Relaxed point defects in Hf2ON2 (P1)

Each is one defect in a periodic cell, named by the atoms that it adds and removes. Nearby atoms may have rearranged, and its site needn't be the most stable one. Unless it was free, the lattice is the bulk crystal's, which may come from another functional.

One interstitial C atom (CHf64N64O32), loosely relaxed in r2SCAN:
161
Lattice="11.5707 -8.2058 -0.002 11.5831 4.0744 -7.1282 11.5758 4.1282 7.1274" pbc="T T T"
Hf 20.044 -1.689 -6.88
Hf 14.412 2.468 -6.773
Hf 16.928 0.249 -6.555
N 19.375 -2.929 -5.338
Hf 11.134 1.315 -5.293
Hf 19.853 1.276 -5.295
O 10.58 3.486 -5.296
N 16.381 -1.224 -5.126
Hf 22.998 -1.059 -5.147
Hf 19.944 -5.015 -4.991
Hf 14.327 -0.835 -5.034
O 20.785 -0.592 -4.971
Hf 17.151 3.157 -4.986
Hf 17.331 -3.116 -4.884
N 15.056 2.93 -4.767
N 17.803 1.162 -4.741
Hf 14.643 4.976 -4.648
Hf 20.256 -2.136 -3.539
N 23.56 0.355 -3.511
N 11.991 1.897 -3.455
N 20.691 1.91 -3.465
Hf 17.447 6.077 -3.504
N 22.415 -2.203 -3.404
N 13.71 -2.108 -3.428
N 14.878 0.401 -3.441
Hf 8.234 -0.118 -3.264
Hf 16.932 -0.136 -3.271
Hf 25.593 -0.136 -3.302
O 16.163 -3.79 -3.197
Hf 11.121 3.924 -3.213
Hf 19.851 3.935 -3.21
N 20.505 -4.189 -3.109
O 18.178 -1.94 -3.059
N 17.659 4.013 -3.1
O 13.281 4.341 -3.104
Hf 16.894 -5.926 -3.032
O 26.908 -1.998 -3.019
Hf 14.011 2.228 -2.987
Hf 22.723 2.226 -3.05
O 20.51 -0.981 -1.758
Hf 14.078 -0.766 -1.792
Hf 22.78 -0.758 -1.842
Hf 5.381 -0.713 -1.77
N 9.203 1.076 -1.782
N 17.88 1.071 -1.789
N 26.517 1.069 -1.828
O 11.817 -0.986 -1.735
O 29.191 -0.978 -1.734
O 18.168 -4.846 -1.568
O 15.283 3.344 -1.552
O 23.952 3.373 -1.581
N 13.789 -4.674 -1.457
Hf 11.329 1.214 -1.465
Hf 20.028 1.215 -1.488
Hf 28.672 1.223 -1.512
Hf 14.224 -6.751 -1.378
Hf 8.411 -2.887 -1.382
Hf 17.098 -2.905 -1.372
N 16.095 -1.082 -1.413
N 24.78 -1.101 -1.43
N 7.407 -1.05 -1.405
Hf 22.907 5.352 -1.357
Hf 11.602 -5.078 -1.258
Hf 25.782 -2.92 -1.321
Hf 26.072 3.101 -1.267
Hf 20.295 -5.115 -1.245
N 22.212 1.217 -1.186
Hf 17.414 3.086 -1.245
N 10.883 3.264 -1.242
N 19.582 3.258 -1.245
N 13.509 1.212 -1.146
N 4.81 1.269 -1.138
Hf 11.55 -8.11 0.042
Hf 8.696 -0.001 -0.002
Hf 17.367 -0.003 -0.009
Hf 26.028 -0.001 -0.033
N 16.143 -4.028 0.123
N 7.419 -3.946 0.1
O 5.058 -1.674 0.143
O 13.713 -1.717 0.107
O 22.392 -1.7 0.103
N 21.931 4.244 0.11
O 19.511 6.523 0.127
N 9.46 -2.039 0.201
N 18.127 -2.036 0.208
N 26.808 -2.03 0.238
Hf 23.048 2.461 0.25
N 13.245 4.193 0.154
N 23.933 6.248 0.225
Hf 17.295 -5.764 0.285
Hf 20.193 -1.629 0.332
Hf 28.863 -1.623 0.343
Hf 14.374 2.427 0.298
O 10.402 -6.311 0.365
N 11.829 -3.766 0.405
N 20.516 -3.741 0.389
Hf 11.522 -1.641 0.351
N 19.413 0.425 0.431
N 28.07 0.431 0.424
O 25.142 1.927 0.447
N 17.626 4.471 0.38
N 26.296 4.526 0.353
Hf 14.035 -3.943 0.519
N 10.739 0.422 0.456
O 7.801 1.907 0.477
O 16.464 1.902 0.481
Hf 22.717 -3.84 0.594
N 2.061 0.556 0.626
Hf 19.824 4.365 0.588
C 13.142 -6.235 0.778
O 24.997 -0.616 1.735
Hf 16.904 -2.788 1.833
O 7.714 -0.617 1.819
O 16.356 -0.618 1.802
N 5.015 1.186 1.817
N 13.621 1.209 1.809
N 22.279 1.233 1.758
Hf 25.596 -2.777 1.869
N 13.571 -5.47 2.013
N 10.621 2.9 2.048
N 19.274 2.899 2.027
Hf 20.147 -4.935 2.119
Hf 14.172 -0.906 2.121
Hf 22.841 -0.867 2.118
Hf 17.227 3.269 2.116
O 23.675 3.58 2.126
O 17.905 -4.645 2.18
Hf 20.237 1.014 2.247
O 14.997 3.556 2.184
N 12.11 -1.123 2.314
N 20.769 -1.113 2.302
N 29.453 -1.118 2.312
Hf 11.571 1.005 2.275
N 14.851 -2.922 2.353
N 23.547 -2.876 2.397
N 20.664 5.319 2.383
N 17.751 -2.153 3.649
Hf 14.474 2.02 3.63
Hf 23.133 2.016 3.578
N 20.668 -3.651 3.69
N 26.452 -2.135 3.674
N 17.749 4.549 3.691
Hf 25.613 -0.051 3.773
N 7.982 1.973 3.781
N 16.615 1.983 3.782
Hf 22.729 -4.175 3.875
Hf 16.895 -0.122 3.891
O 19.024 0.321 3.938
N 14.718 -0.049 4.006
N 23.36 -0.016 3.973
O 10.381 0.313 3.966
Hf 19.787 -1.791 4.078
O 12.394 2.213 4.09
O 21.058 2.209 4.058
Hf 19.882 -4.793 5.351
N 23.717 -2.961 5.383
O 21.025 -0.692 5.513
O 14.706 3.181 5.453
N 10.322 3.116 5.755
N 19.232 -2.838 5.929
N 16.645 -0.81 5.866

One interstitial C atom (CHf64N64O32, charge +1, atomic moments summing to 0.6 μB), loosely relaxed in r2SCAN:
161
Lattice="11.5707 -8.2058 -0.002 11.5831 4.0744 -7.1282 11.5758 4.1282 7.1274" pbc="T T T"
Hf 23.104 -4.047 -7.096
Hf 20.027 -1.697 -6.886
Hf 14.42 2.427 -6.767
Hf 16.929 0.239 -6.548
N 19.363 -2.926 -5.336
Hf 11.126 1.314 -5.286
Hf 19.844 1.278 -5.296
O 10.542 3.467 -5.305
N 16.377 -1.232 -5.12
Hf 22.954 -1.045 -5.136
Hf 19.944 -5.016 -4.995
Hf 14.326 -0.864 -5.02
O 20.789 -0.594 -4.979
Hf 17.149 3.159 -4.989
Hf 17.321 -3.125 -4.878
N 15.034 2.94 -4.791
N 17.796 1.16 -4.74
Hf 14.653 4.996 -4.646
Hf 20.244 -2.136 -3.532
N 23.564 0.345 -3.514
N 11.99 1.91 -3.46
N 20.69 1.905 -3.468
Hf 17.451 6.074 -3.513
N 22.395 -2.184 -3.383
N 13.724 -2.146 -3.387
N 14.869 0.402 -3.446
Hf 14.002 -4.228 -3.264
Hf 8.244 -0.122 -3.272
Hf 16.929 -0.134 -3.268
Hf 25.596 -0.126 -3.274
Hf 22.691 -4.262 -3.237
O 16.145 -3.814 -3.177
Hf 19.848 3.931 -3.212
N 20.501 -4.184 -3.114
O 18.169 -1.938 -3.06
N 17.65 4.01 -3.102
O 13.291 4.353 -3.097
Hf 16.926 -5.924 -3.036
O 26.899 -1.973 -3.039
Hf 14.005 2.238 -2.993
Hf 22.72 2.225 -3.049
Hf 22.774 -0.757 -1.831
Hf 5.41 -0.729 -1.779
Hf 14.083 -0.743 -1.795
N 9.202 1.079 -1.785
N 17.88 1.07 -1.786
N 26.509 1.069 -1.82
O 11.82 -0.981 -1.732
O 20.5 -0.979 -1.748
O 29.185 -0.985 -1.739
Hf 14.255 -6.923 -1.579
O 18.162 -4.851 -1.576
O 15.284 3.347 -1.552
O 23.953 3.368 -1.575
Hf 11.324 1.226 -1.472
Hf 20.025 1.214 -1.485
Hf 28.671 1.218 -1.51
Hf 8.409 -2.894 -1.384
Hf 17.106 -2.896 -1.376
N 7.416 -1.053 -1.407
N 16.093 -1.076 -1.408
N 24.78 -1.097 -1.422
Hf 22.907 5.344 -1.354
Hf 11.57 -5.111 -1.273
Hf 20.294 -5.112 -1.253
N 13.774 -4.902 -1.311
Hf 25.779 -2.92 -1.326
Hf 26.066 3.094 -1.26
N 10.883 3.275 -1.257
N 4.814 1.249 -1.164
N 13.505 1.225 -1.152
N 22.21 1.217 -1.184
Hf 17.414 3.086 -1.246
N 19.581 3.26 -1.249
Hf 8.689 0.006 -0.006
Hf 17.368 0.002 -0.002
Hf 26.03 -0.004 -0.012
N 16.137 -3.997 0.105
N 7.414 -3.949 0.101
O 5.048 -1.687 0.135
O 13.715 -1.702 0.112
O 22.399 -1.694 0.113
N 13.245 4.195 0.147
N 21.941 4.238 0.12
O 19.504 6.518 0.126
N 9.451 -2.039 0.203
N 18.13 -2.031 0.214
N 26.806 -2.03 0.233
N 23.929 6.273 0.236
O 10.387 -6.298 0.324
Hf 17.267 -5.765 0.272
Hf 11.494 -1.638 0.344
Hf 20.191 -1.626 0.333
Hf 28.864 -1.628 0.34
Hf 14.376 2.43 0.291
Hf 23.047 2.452 0.256
N 11.835 -3.779 0.372
N 20.516 -3.739 0.382
N 19.414 0.427 0.436
N 28.069 0.429 0.423
N 17.626 4.467 0.382
N 26.284 4.51 0.371
Hf 14.048 -3.79 0.497
N 10.734 0.421 0.452
N 2.103 0.658 0.541
O 7.781 1.908 0.464
O 16.46 1.902 0.482
O 25.14 1.922 0.458
Hf 22.711 -3.845 0.586
Hf 19.825 4.362 0.585
C 12.916 -6.524 1.186
Hf 16.913 -2.786 1.829
Hf 25.592 -2.787 1.84
O 7.705 -0.621 1.816
O 16.345 -0.622 1.807
O 25.039 -0.605 1.797
N 5.029 1.178 1.81
N 13.621 1.203 1.806
N 22.292 1.219 1.772
N 13.609 -5.458 1.881
N 10.612 2.893 2.037
N 19.28 2.893 2.023
Hf 20.135 -4.939 2.104
Hf 14.165 -0.89 2.142
Hf 22.841 -0.877 2.117
Hf 17.234 3.263 2.113
O 17.896 -4.644 2.162
O 14.992 3.555 2.181
O 23.677 3.567 2.153
N 14.84 -2.936 2.348
N 12.104 -1.128 2.31
N 20.778 -1.116 2.307
N 29.447 -1.12 2.309
Hf 11.562 1.001 2.272
Hf 20.24 1.01 2.252
N 23.549 -2.883 2.391
N 20.66 5.313 2.382
N 26.465 -2.155 3.65
Hf 14.466 2.01 3.616
Hf 23.14 2.013 3.588
N 20.656 -3.661 3.682
N 17.744 -2.156 3.65
N 17.764 4.543 3.683
N 7.975 1.967 3.767
N 16.606 1.981 3.782
Hf 22.711 -4.189 3.865
Hf 16.896 -0.127 3.895
O 19.016 0.321 3.932
N 14.71 -0.051 4.013
N 23.39 -0.036 3.997
O 10.38 0.309 3.971
Hf 19.78 -1.799 4.073
O 12.392 2.206 4.087
O 21.067 2.198 4.062
Hf 19.87 -4.803 5.344
N 23.681 -2.995 5.376
O 21.005 -0.69 5.494
O 14.688 3.188 5.451
N 10.306 3.094 5.75
N 19.224 -2.846 5.924
N 16.637 -0.814 5.87

One interstitial C atom (CHf64N64O32, charge +3, atomic moments summing to 0.7 μB), loosely relaxed in r2SCAN:
161
Lattice="11.5707 -8.2058 -0.002 11.5831 4.0744 -7.1282 11.5758 4.1282 7.1274" pbc="T T T"
Hf 20.075 -1.705 -6.881
Hf 14.425 2.342 -6.78
Hf 16.948 0.215 -6.539
N 19.384 -2.921 -5.329
Hf 11.124 1.298 -5.279
Hf 19.822 1.305 -5.293
O 10.551 3.465 -5.309
N 16.38 -1.239 -5.107
Hf 19.944 -5.025 -4.99
Hf 14.327 -0.889 -5.002
Hf 22.848 -0.837 -5.046
O 20.794 -0.562 -4.963
Hf 17.151 3.146 -5
Hf 17.331 -3.126 -4.868
N 15.01 2.944 -4.819
N 17.785 1.163 -4.735
Hf 14.69 4.966 -4.598
Hf 20.243 -2.155 -3.516
Hf 11.558 -2.118 -3.526
N 23.57 0.371 -3.494
N 11.984 1.913 -3.458
N 20.683 1.906 -3.468
Hf 17.451 6.082 -3.512
N 13.724 -2.153 -3.371
N 22.418 -2.172 -3.413
N 14.865 0.405 -3.447
Hf 13.997 -4.228 -3.254
Hf 8.242 -0.127 -3.266
Hf 16.928 -0.137 -3.256
Hf 22.686 -4.269 -3.223
O 16.143 -3.823 -3.173
Hf 25.626 -0.093 -3.207
Hf 19.83 3.929 -3.208
N 20.504 -4.184 -3.107
O 18.172 -1.945 -3.051
N 17.63 4.009 -3.109
O 13.281 4.363 -3.109
Hf 16.932 -5.925 -3.029
O 26.873 -1.941 -3.046
Hf 13.994 2.23 -2.989
Hf 22.704 2.253 -3.036
Hf 22.768 -0.759 -1.793
Hf 5.409 -0.738 -1.771
Hf 14.083 -0.731 -1.796
N 9.197 1.077 -1.781
N 17.876 1.07 -1.779
N 26.524 1.072 -1.797
O 11.821 -0.976 -1.725
O 20.51 -0.989 -1.741
O 29.181 -0.988 -1.739
Hf 14.253 -6.938 -1.635
O 18.15 -4.865 -1.571
O 15.272 3.362 -1.558
O 23.954 3.362 -1.569
Hf 11.319 1.224 -1.471
Hf 20.016 1.211 -1.476
Hf 28.691 1.224 -1.488
Hf 8.41 -2.9 -1.377
Hf 17.106 -2.892 -1.373
N 7.413 -1.064 -1.398
N 16.091 -1.076 -1.406
N 24.781 -1.081 -1.405
Hf 22.904 5.286 -1.369
Hf 11.581 -5.121 -1.258
N 13.766 -4.923 -1.282
Hf 25.77 -2.92 -1.309
Hf 26.071 3.088 -1.254
N 10.878 3.274 -1.253
Hf 20.287 -5.116 -1.246
N 13.502 1.232 -1.152
N 22.207 1.213 -1.18
Hf 17.404 3.087 -1.242
N 19.572 3.26 -1.249
N 4.776 1.243 -1.148
Hf 34.539 -0.029 -0.057
Hf 8.681 0.01 -0.007
Hf 17.363 0.003 0.007
Hf 26.038 -0.009 0.021
N 7.432 -3.978 0.121
N 16.124 -3.992 0.107
O 5.046 -1.713 0.133
O 13.724 -1.685 0.113
O 22.4 -1.695 0.122
N 21.944 4.219 0.126
O 19.503 6.518 0.129
N 9.449 -2.037 0.211
N 18.124 -2.033 0.225
N 26.804 -2.035 0.243
N 13.239 4.197 0.152
N 23.921 6.27 0.209
Hf 17.257 -5.761 0.27
Hf 11.48 -1.611 0.343
Hf 20.184 -1.628 0.342
Hf 14.373 2.428 0.296
Hf 23.047 2.433 0.275
O 10.496 -6.307 0.405
N 11.85 -3.76 0.39
N 20.511 -3.741 0.381
Hf 28.867 -1.636 0.352
N 19.41 0.424 0.442
N 28.076 0.423 0.435
N 17.624 4.464 0.39
N 26.288 4.48 0.38
Hf 14.055 -3.705 0.48
N 10.729 0.426 0.453
O 7.769 1.904 0.464
O 16.451 1.905 0.484
O 25.139 1.915 0.469
Hf 22.702 -3.847 0.583
Hf 19.821 4.352 0.59
N 13.518 -7.512 0.65
C 13.101 -6.346 1.06
Hf 16.918 -2.783 1.839
Hf 25.585 -2.797 1.84
O 7.686 -0.623 1.812
O 16.344 -0.626 1.824
O 25.045 -0.607 1.821
N 5.003 1.181 1.813
N 13.622 1.199 1.81
N 22.291 1.209 1.788
N 13.577 -5.465 1.914
N 10.602 2.89 2.031
N 19.274 2.89 2.033
Hf 20.123 -4.942 2.095
Hf 22.836 -0.88 2.132
Hf 17.229 3.263 2.121
O 17.884 -4.649 2.158
Hf 14.164 -0.876 2.162
O 14.983 3.554 2.19
O 23.679 3.558 2.167
N 12.1 -1.124 2.319
N 20.775 -1.12 2.318
N 29.451 -1.123 2.319
Hf 11.559 1.005 2.272
Hf 20.235 1.007 2.261
N 14.828 -2.947 2.351
N 23.545 -2.89 2.395
N 20.665 5.308 2.385
Hf 14.456 2.009 3.621
N 20.646 -3.673 3.683
N 17.749 -2.164 3.665
N 26.454 -2.166 3.662
N 17.76 4.54 3.699
Hf 22.703 -4.198 3.835
N 7.96 1.959 3.757
N 16.598 1.982 3.796
Hf 16.902 -0.126 3.904
N 14.707 -0.052 4.026
N 23.392 -0.043 4.015
O 10.371 0.301 3.976
O 19.023 0.312 3.951
Hf 19.784 -1.806 4.08
O 12.384 2.195 4.08
O 21.065 2.188 4.076
Hf 19.837 -4.818 5.332
N 23.667 -3.023 5.391
O 21.024 -0.715 5.53
O 14.665 3.183 5.482
N 10.273 3.037 5.718
N 19.245 -2.853 5.944
N 16.639 -0.816 5.875

One interstitial Ag atom (AgHf32N32O16, charge +3, atomic moments summing to 1.6 μB), loosely relaxed in r2SCAN:
81
Lattice="5.7817 -4.076 7.1268 5.7941 8.2042 0.0006 -5.789 4.1298 7.1288" pbc="T T T"
O 4.786 7.592 1.818
Hf 5.342 5.433 1.856
N 1.934 2.859 2.008
Hf -0.153 3.249 2.106
Hf 2.596 7.359 2.162
N 3.273 5.328 2.364
Hf 2.861 0.856 2.489
Hf 2.908 10.192 3.593
N 0.413 4.53 3.69
N 6.19 6.013 3.662
N -0.731 1.963 3.762
Hf 2.47 3.992 3.868
Hf 5.334 8.063 3.902
O 1.652 0.254 4.047
N 3.159 8.157 4.021
O 3.698 2.132 4.076
Hf 8.213 6.338 4.142
Hf -0.431 6.406 4.083
Hf -0.359 3.351 5.348
Hf 8.286 3.389 5.333
N 3.415 5.188 5.322
O 6.023 3.149 5.379
O -2.674 3.156 5.378
O 3.693 -0.728 5.567
Hf 5.545 5.341 5.646
O 0.832 7.467 5.566
N 1.638 3.047 5.715
Hf -0.259 9.456 5.732
Hf 2.632 1.212 5.786
Hf 5.797 -0.977 5.877
Hf 2.984 7.218 5.862
N 5.103 7.391 5.869
N 7.71 5.348 5.974
N -0.957 5.375 5.97
Hf 2.91 4.118 7.117
Hf 11.526 4.13 7.137
N -1.238 8.313 7.241
N 1.663 0.12 7.26
N 3.658 2.097 7.345
O -0.76 2.445 7.26
O 7.905 2.519 7.256
Hf 2.783 -1.642 7.406
Hf 0.132 6.612 7.384
N 0.766 10.308 7.355
N 6.04 0.414 7.509
Hf -2.96 2.47 7.493
Hf 5.683 2.547 7.474
Ag -2.444 6.333 7.456
N 3.162 8.595 7.507
O 4.882 -2.158 7.6
N 4.938 4.56 7.573
O 2.088 6.026 7.611
Hf 8.15 0.512 7.718
N -3.763 4.529 7.651
Hf 5.364 8.478 7.71
Hf 2.446 1.333 8.924
O 1.894 3.52 8.931
N -0.848 5.328 8.892
N 7.828 5.34 8.927
N 4.827 7.02 9.152
Hf 2.79 7.388 9.241
O 3.426 -0.521 9.295
Hf -0.272 3.213 9.255
O 0.552 7.67 9.251
Hf 5.775 5.141 9.393
N 0.409 1.225 9.518
N -2.366 2.977 9.485
N 6.308 3.017 9.453
N 3.314 1.955 10.745
Hf 0.016 6.143 10.73
N 3.294 8.649 10.816
N 2.154 6.097 10.876
Hf 2.456 4.028 10.979
Hf 5.325 8.113 10.971
N 0.261 4.083 11.139
O 4.576 4.43 11.097
O 6.603 6.308 11.215
Hf 2.53 1.11 12.436
N 0.472 1.12 12.463
N 4.509 7.173 12.857
N 2.179 3.317 12.973

One interstitial Ag atom (AgHf32N32O16, charge -1), loosely relaxed in r2SCAN:
81
Lattice="5.7817 -4.076 7.1268 5.7941 8.2042 0.0006 -5.789 4.1298 7.1288" pbc="T T T"
Hf 2.459 4.345 0.59
Hf 5.381 5.49 1.691
O 4.77 7.577 1.734
N 1.885 2.872 2.042
Hf -0.183 3.213 2.066
Hf 2.608 7.292 2.138
Hf 2.887 0.994 2.261
N 3.314 5.266 2.387
N 6.293 6.144 3.526
N 0.303 4.528 3.646
Hf 2.92 10.168 3.599
N -0.748 1.957 3.735
O 1.704 0.339 3.941
Hf 2.281 3.994 3.855
Hf 5.354 8.065 3.869
N 3.163 8.127 4.006
O 3.735 2.148 4.056
Ag 4.916 4.427 4.105
Hf 8.252 6.388 4.084
Hf 8.272 3.342 5.34
Hf -0.436 3.371 5.343
O -2.648 3.142 5.391
N 3.247 5.262 5.384
O 6.115 2.889 5.479
O 0.789 7.494 5.544
O 3.678 -0.708 5.58
Hf 2.631 1.243 5.738
N 1.59 3.046 5.683
Hf -0.278 9.427 5.686
N 5.057 7.532 5.827
Hf 5.798 -1.003 5.879
Hf 2.907 7.253 5.863
N 7.78 5.321 5.951
N -0.983 5.366 5.954
Hf 5.763 5.649 6.184
Hf 2.868 4.142 7.109
N 1.684 0.234 7.242
O -0.751 2.466 7.244
N -1.233 8.354 7.21
N 0.796 10.313 7.245
N 3.659 2.107 7.324
O 7.972 2.395 7.284
Hf 2.667 -1.588 7.436
Hf -0.109 6.569 7.393
N 6.042 0.365 7.511
Hf -2.94 2.484 7.47
Hf 5.702 2.455 7.492
N 3.167 8.593 7.538
O 4.876 -2.179 7.588
N 4.88 4.494 7.62
N -3.738 4.552 7.57
O 1.936 6.043 7.618
Hf 5.398 8.342 7.772
Hf 2.441 1.36 8.943
O 1.88 3.499 8.923
N -0.839 5.305 8.897
N 7.936 5.275 8.951
Hf -0.301 3.189 9.219
Hf 2.724 7.383 9.237
O 0.512 7.701 9.246
O 3.392 -0.515 9.28
Hf 5.864 5.207 9.316
N 4.735 6.997 9.256
N -2.359 3.002 9.445
N 0.394 1.202 9.518
N 6.325 3.023 9.462
Hf 0.036 5.999 10.713
N 3.288 1.96 10.787
N 3.257 8.652 10.817
N 2.147 6.058 10.85
Hf 2.457 3.966 11.017
Hf 5.305 8.12 10.99
N 0.254 4.001 11.124
O 4.554 4.428 11.084
Hf 5.31 2.338 11.212
O 6.619 6.306 11.172
N 0.499 1.126 12.461
Hf 2.635 1.277 12.774
N 4.505 7.171 12.826
N 2.185 3.315 12.999
Hf -0.007 0.069 14.216

One interstitial Ag atom (AgHf32N32O16, atomic moments summing to 0.7 μB), loosely relaxed in r2SCAN:
81
Lattice="5.7817 -4.076 7.1268 5.7941 8.2042 0.0006 -5.789 4.1298 7.1288" pbc="T T T"
Hf 2.462 4.346 0.593
Hf 5.385 5.498 1.689
O 4.77 7.586 1.739
N 1.89 2.876 2.053
Hf -0.174 3.218 2.076
Hf 2.598 7.295 2.128
Hf 2.885 0.999 2.269
N 3.307 5.278 2.39
N 6.28 6.134 3.552
Hf 2.908 10.18 3.595
N -0.753 1.958 3.737
N 0.306 4.52 3.658
O 1.695 0.33 3.948
Hf 2.281 3.984 3.865
Hf 5.347 8.071 3.869
N 3.156 8.136 3.995
O 3.728 2.13 4.073
Ag 4.896 4.415 4.056
Hf -0.474 6.396 4.099
Hf 8.251 6.387 4.078
Hf 8.281 3.343 5.334
Hf -0.439 3.368 5.344
O -2.653 3.142 5.388
N 3.289 5.252 5.396
O 6.111 2.921 5.476
O 0.789 7.489 5.546
O 3.69 -0.712 5.57
Hf 2.621 1.223 5.742
N 1.589 3.041 5.695
Hf -0.276 9.43 5.699
N 5.063 7.526 5.841
Hf 5.813 -0.998 5.874
Hf 2.902 7.25 5.86
N 7.773 5.33 5.96
N -0.981 5.358 5.963
Hf 5.734 5.624 6.135
Hf 2.869 4.133 7.118
N 1.67 0.161 7.249
N -1.23 8.359 7.22
N 0.793 10.322 7.248
N 3.649 2.094 7.329
O -0.756 2.443 7.25
O 7.967 2.4 7.281
Hf 2.752 -1.61 7.422
Hf -0.104 6.574 7.399
N 6.044 0.364 7.513
Hf 5.703 2.449 7.489
Hf -2.954 2.501 7.469
N 3.152 8.604 7.525
O 4.867 -2.174 7.584
N 4.893 4.504 7.634
N -3.743 4.559 7.572
O 1.949 6.041 7.612
Hf 5.361 8.449 7.746
O 1.886 3.501 8.928
N -0.839 5.316 8.906
N 7.867 5.305 8.929
Hf 2.442 1.35 8.953
Hf -0.297 3.212 9.23
N 4.786 7.009 9.184
Hf 2.739 7.378 9.222
O 0.537 7.706 9.237
O 3.405 -0.525 9.281
N -2.359 3.009 9.444
Hf 5.813 5.149 9.387
N 0.394 1.223 9.51
N 6.319 3.004 9.468
Hf 0.043 6.007 10.718
N 3.289 1.955 10.787
N 2.159 6.06 10.848
N 3.269 8.645 10.808
Hf 2.454 3.965 11.015
Hf 5.319 8.123 10.978
N 0.263 4.01 11.127
O 4.566 4.426 11.076
O 6.605 6.303 11.181
N 0.501 1.127 12.454
Hf 2.639 1.278 12.778
N 4.509 7.174 12.824
N 2.191 3.318 12.998
Hf -0.007 0.07 14.214

One interstitial Ag atom (AgHf64N64O32, charge +1), relaxed in r2SCAN:
161
Lattice="11.5707 -8.2058 -0.002 11.5831 4.0744 -7.1282 11.5758 4.1282 7.1274" pbc="T T T"
Hf 20.157 -1.691 -6.854
Hf 14.415 2.434 -6.791
Hf 16.937 0.225 -6.547
O 10.546 3.428 -5.38
N 19.408 -2.934 -5.341
Hf 19.821 1.292 -5.293
N 16.402 -1.243 -5.103
Hf 19.924 -5.037 -5.005
Hf 14.352 -0.876 -5.021
Hf 23.03 -0.883 -5.04
O 20.789 -0.575 -4.966
Hf 17.073 3.182 -5.007
Hf 17.35 -3.122 -4.858
Hf 14.461 5.063 -4.883
N 15.019 2.933 -4.827
N 17.779 1.178 -4.748
Hf 11.586 -2.138 -3.524
Hf 20.279 -2.138 -3.547
N 14.883 0.396 -3.453
N 23.548 0.45 -3.476
N 11.985 1.869 -3.499
N 20.666 1.924 -3.474
Hf 17.374 6.064 -3.528
N 13.74 -2.165 -3.378
N 22.421 -2.196 -3.436
Hf 11.077 3.82 -3.394
Hf 8.241 -0.134 -3.267
Hf 16.938 -0.134 -3.275
Hf 25.602 -0.131 -3.274
O 13.281 4.323 -3.256
Hf 14.015 -4.264 -3.232
O 16.153 -3.828 -3.167
Hf 19.797 3.946 -3.237
N 20.519 -4.216 -3.131
O 18.194 -1.953 -3.055
Hf 14.011 2.257 -3.054
Hf 22.684 2.329 -3.051
N 17.618 4.018 -3.118
Hf 16.897 -5.945 -3.024
O 26.879 -1.954 -3.049
O 20.536 -0.922 -1.791
Hf 14.103 -0.753 -1.796
Hf 5.407 -0.746 -1.788
Hf 31.43 -0.741 -1.766
Hf 22.698 -0.512 -1.827
N 9.19 1.075 -1.781
N 17.877 1.078 -1.786
N 26.55 1.072 -1.785
O 11.829 -0.99 -1.735
O 29.176 -0.983 -1.729
O 18.172 -4.85 -1.569
O 15.287 3.356 -1.587
O 23.961 3.378 -1.571
Hf 14.227 -6.981 -1.486
Hf 11.342 1.188 -1.49
Hf 19.986 1.25 -1.489
Hf 28.686 1.223 -1.478
Hf 8.419 -2.901 -1.366
Hf 17.115 -2.905 -1.368
Ag 23.325 -2.932 -1.376
Hf 25.975 -2.909 -1.357
N 7.418 -1.072 -1.401
N 16.112 -1.076 -1.409
N 24.777 -1.076 -1.431
Hf 22.902 5.301 -1.367
Hf 11.609 -5.107 -1.255
N 13.774 -4.941 -1.262
Hf 17.406 3.088 -1.253
Hf 26.083 3.094 -1.26
N 10.884 3.212 -1.262
N 19.553 3.286 -1.263
N 4.818 1.231 -1.163
N 13.508 1.228 -1.185
N 22.153 1.348 -1.177
Hf 8.735 3.078 -1.245
Hf 0.012 0.003 -0.006
Hf 8.688 0 0.002
Hf 17.383 -0.01 -0.004
Hf 26.036 0.015 0.002
N 7.452 -4 0.12
N 16.14 -4 0.122
O 5.041 -1.701 0.116
O 13.728 -1.698 0.121
O 22.366 -1.371 0.144
N 13.287 4.178 0.148
N 21.915 4.207 0.118
O 19.498 6.506 0.132
N 9.455 -2.028 0.214
N 18.158 -2.044 0.21
N 26.821 -2.023 0.245
N 23.927 6.164 0.21
Hf 17.255 -5.77 0.265
Hf 11.514 -1.638 0.332
Hf 14.384 2.405 0.272
Hf 23.057 2.463 0.295
N 11.839 -3.743 0.367
N 20.616 -3.739 0.436
Hf 20.228 -1.608 0.368
Hf 28.877 -1.62 0.355
N 2.046 0.418 0.44
N 10.748 0.423 0.444
N 19.43 0.423 0.439
N 17.613 4.466 0.379
N 26.31 4.456 0.376
O 10.668 -6.303 0.465
N 28.083 0.425 0.452
O 7.779 1.924 0.47
O 16.465 1.897 0.463
O 25.133 1.899 0.463
Hf 14.041 -3.851 0.58
Hf 19.812 4.348 0.589
Hf 22.698 -4.093 0.809
Hf 16.924 -2.776 1.835
Hf 25.584 -2.795 1.845
O 7.685 -0.603 1.806
O 16.375 -0.617 1.801
O 25.034 -0.64 1.816
N 4.944 1.205 1.788
N 13.622 1.202 1.788
N 22.295 1.215 1.793
Hf 22.702 5.377 1.803
N 13.5 -5.316 2.03
N 19.278 2.883 2.025
Hf 14.194 -0.9 2.126
Hf 22.836 -0.885 2.127
Hf 17.224 3.256 2.112
Hf 20.048 -4.948 2.155
O 17.889 -4.649 2.169
N 10.532 2.77 2.153
O 15.004 3.547 2.18
O 23.686 3.544 2.153
N 12.115 -1.128 2.312
N 20.773 -1.126 2.344
N 29.453 -1.125 2.324
Hf 11.587 0.951 2.276
Hf 20.244 1.01 2.27
N 14.879 -2.897 2.38
N 23.508 -2.939 2.374
N 20.659 5.299 2.381
Hf 14.484 2 3.607
N 20.635 -3.675 3.705
N 17.765 -2.171 3.667
N 26.448 -2.177 3.664
N 17.762 4.533 3.683
N 7.928 1.966 3.78
N 16.631 1.963 3.761
Hf 22.682 -4.227 3.938
Hf 16.912 -0.134 3.9
N 14.728 -0.059 4.004
N 23.409 -0.044 4.022
O 10.358 0.303 3.965
O 19.042 0.307 3.965
Hf 19.785 -1.809 4.114
O 12.403 2.173 4.094
O 21.075 2.185 4.076
N 23.657 -3.005 5.341
O 14.721 3.15 5.393
O 21.052 -0.726 5.562
N 10.296 3.049 5.736
N 16.662 -0.807 5.866
N 19.269 -2.848 5.977
